Relaxed crystal structures

CaNiO3 (R-3), no spin, relaxed in r2SCAN:
{"group": "R-3", "cell": {"a": 5.098, "c": 14.88}, "sites": [["Ca", "6c", 0, 0, 0.3663], ["Ni", "6c", 0, 0, 0.1634], ["O", "18f", 0.3225, 0.0511, 0.2366]]}

Ca2Zr5O12 (P1), relaxed in r2SCAN:
{"group": "P1", "cell": {"a": 6.4, "b": 6.322, "c": 6.252, "alpha": 99.46, "beta": 100.02, "gamma": 100.6}, "sites": [["Ca", "1a", 0, 0, 0], ["Ca", "1a", 0.141, 0.299, 0.5936], ["Zr", "1a", 0.8705, 0.7082, 0.398], ["Zr", "1a", 0.5999, 0.1231, 0.2956], ["Zr", "1a", 0.3979, 0.8543, 0.6911], ["Zr", "1a", 0.31, 0.5838, 0.1295], ["Zr", "1a", 0.7032, 0.3904, 0.8487], ["O", "1a", 0.3345, 0.8995, 0.0766], ["O", "1a", 0.0616, 0.3497, 0.9374], ["O", "1a", 0.8922, 0.0513, 0.3288], ["O", "1a", 0.6629, 0.0767, 0.9144], ["O", "1a", 0.8788, 0.6651, 0.0733], ["O", "1a", 0.0899, 0.9064, 0.6693], ["O", "1a", 0.448, 0.5757, 0.8129], ["O", "1a", 0.8053, 0.4382, 0.5608], ["O", "1a", 0.5758, 0.7966, 0.432], ["O", "1a", 0.5417, 0.3944, 0.162], ["O", "1a", 0.1773, 0.5934, 0.4064], ["O", "1a", 0.4438, 0.1576, 0.559]]}

CaCdMn2O6 (Pmn21), relaxed in r2SCAN:
{"group": "Pmn2_1", "cell": {"a": 7.43, "b": 5.268, "c": 5.224}, "sites": [["Ca", "2a", 0, 0.791, 0.993], ["Cd", "2a", 0, 0.2851, 0.5098], ["Mn", "4b", 0.7508, 0.7476, 0.5027], ["O", "2a", 0, 0.2346, 0.0862], ["O", "2a", 0, 0.7305, 0.4261], ["O", "4b", 0.7914, 0.0409, 0.7078], ["O", "4b", 0.7092, 0.4638, 0.2882]]}
